Relaxed structures: Rb2Ag2HfS4

In Rb2Ag2HfS4, every S atom was replaced by O or Se. Each began in the structure of Rb2Ag2HfS4, and the atoms and the lattice relaxed within its symmetry.

Rb2Ag2HfS4 (C222), relaxed in PBEsol (VASP):
{"group": "C222", "cell": {"a": 5.988, "b": 13.277, "c": 5.97}, "sites": [["Ag", "2a", 0, 0, 0], ["Ag", "2c", 0, 0.5, 0.5], ["Hf", "2b", 0, 0.5, 0], ["Rb", "4k", 0.25, 0.25, 0.2661], ["S", "8l", 0.2287, 0.3935, 0.7717]]}

Rb2Ag2HfS4 (C222), relaxed in LDA (GPAW):
{"group": "C222", "cell": {"a": 5.887, "b": 12.961, "c": 5.872}, "sites": [["Ag", "2a", 0, 0, 0], ["Ag", "2c", 0, 0.5, 0.5], ["Hf", "2b", 0, 0.5, 0], ["Rb", "4k", 0.25, 0.25, 0.2695], ["S", "8l", 0.2315, 0.3913, 0.7693]]}

Rb2Ag2HfS4 (C222), relaxed in rMS-RPBEl (VASP):
{"group": "C222", "cell": {"a": 6.174, "b": 14.025, "c": 6.152}, "sites": [["Ag", "2a", 0, 0, 0], ["Ag", "2c", 0, 0.5, 0.5], ["Hf", "2b", 0, 0.5, 0], ["Rb", "4k", 0.25, 0.25, 0.2594], ["S", "8l", 0.2227, 0.3987, 0.7771]]}

Rb2Ag2HfS4 (C222), relaxed in TPSSh (VASP):
{"group": "C222", "cell": {"a": 6.123, "b": 13.669, "c": 6.097}, "sites": [["Ag", "2a", 0, 0, 0], ["Ag", "2c", 0, 0.5, 0.5], ["Hf", "2b", 0, 0.5, 0], ["Rb", "4k", 0.25, 0.25, 0.262], ["S", "8l", 0.2232, 0.3951, 0.7767]]}

Rb2Ag2HfO4 (C222), unstable to distortion according to a learned potential, relaxed in PBEsol (VASP):
{"group": "C222", "cell": {"a": 5.58, "b": 11.904, "c": 5.56}, "sites": [["Ag", "2a", 0, 0, 0], ["Ag", "2c", 0, 0.5, 0.5], ["Hf", "2b", 0, 0.5, 0], ["O", "8l", 0.1982, 0.3993, 0.8008], ["Rb", "4k", 0.25, 0.25, 0.2608]]}

Rb2Ag2HfO4 (C222), unstable to distortion according to a learned potential, relaxed in rMS-RPBEl (VASP):
{"group": "C222", "cell": {"a": 5.763, "b": 12.515, "c": 5.752}, "sites": [["Ag", "2a", 0, 0, 0], ["Ag", "2c", 0, 0.5, 0.5], ["Hf", "2b", 0, 0.5, 0], ["O", "8l", 0.1926, 0.404, 0.807], ["Rb", "4k", 0.25, 0.25, 0.2492]]}

Rb2Ag2HfSe4 (C222), relaxed in PBEsol (VASP):
{"group": "C222", "cell": {"a": 6.158, "b": 13.753, "c": 6.139}, "sites": [["Ag", "2a", 0, 0, 0], ["Ag", "2c", 0, 0.5, 0.5], ["Hf", "2b", 0, 0.5, 0], ["Rb", "4k", 0.25, 0.25, 0.2625], ["Se", "8l", 0.2332, 0.3906, 0.7675]]}

Rb2Ag2HfSe4 (C222), relaxed in LDA (GPAW):
{"group": "C222", "cell": {"a": 6.046, "b": 13.437, "c": 6.031}, "sites": [["Ag", "2a", 0, 0, 0], ["Ag", "2c", 0, 0.5, 0.5], ["Hf", "2b", 0, 0.5, 0], ["Rb", "4k", 0.25, 0.25, 0.265], ["Se", "8l", 0.2358, 0.3885, 0.7652]]}

Rb2Ag2HfSe4 (C222), relaxed in rMS-RPBEl (VASP):
{"group": "C222", "cell": {"a": 6.34, "b": 14.515, "c": 6.322}, "sites": [["Ag", "2a", 0, 0, 0], ["Ag", "2c", 0, 0.5, 0.5], ["Hf", "2b", 0, 0.5, 0], ["Rb", "4k", 0.25, 0.25, 0.2565], ["Se", "8l", 0.2278, 0.3967, 0.7722]]}

Rb2Ag2HfSe4 (C222), relaxed in TPSSh (VASP):
{"group": "C222", "cell": {"a": 6.291, "b": 14.145, "c": 6.266}, "sites": [["Ag", "2a", 0, 0, 0], ["Ag", "2c", 0, 0.5, 0.5], ["Hf", "2b", 0, 0.5, 0], ["Rb", "4k", 0.25, 0.25, 0.2596], ["Se", "8l", 0.2279, 0.3926, 0.7722]]}

Rb2Ag2HfSe4 (C222), held on the lattice of Rb2Ag2HfS4, relaxed in r2SCAN (VASP):
{"group": "C222", "cell": {"a": 6.082, "b": 13.498, "c": 6.057}, "sites": [["Ag", "2a", 0, 0, 0], ["Ag", "2c", 0, 0.5, 0.5], ["Hf", "2b", 0, 0.5, 0], ["Rb", "4k", 0.25, 0.25, 0.2681], ["Se", "8l", 0.2345, 0.3872, 0.7669]]}

Rb2Ag2HfSe4 (C222), held on the lattice of Rb2Ag2HfS4, relaxed in PBEsol (VASP):
{"group": "C222", "cell": {"a": 5.988, "b": 13.277, "c": 5.97}, "sites": [["Ag", "2a", 0, 0, 0], ["Ag", "2c", 0, 0.5, 0.5], ["Hf", "2b", 0, 0.5, 0], ["Rb", "4k", 0.25, 0.25, 0.2656], ["Se", "8l", 0.2382, 0.3858, 0.7633]]}

Rb2Ag2HfSe4 (C222), held on the lattice of Rb2Ag2HfS4, relaxed in rMS-RPBEl (VASP):
{"group": "C222", "cell": {"a": 6.174, "b": 14.025, "c": 6.152}, "sites": [["Ag", "2a", 0, 0, 0], ["Ag", "2c", 0, 0.5, 0.5], ["Hf", "2b", 0, 0.5, 0], ["Rb", "4k", 0.25, 0.25, 0.2627], ["Se", "8l", 0.2324, 0.3922, 0.7681]]}
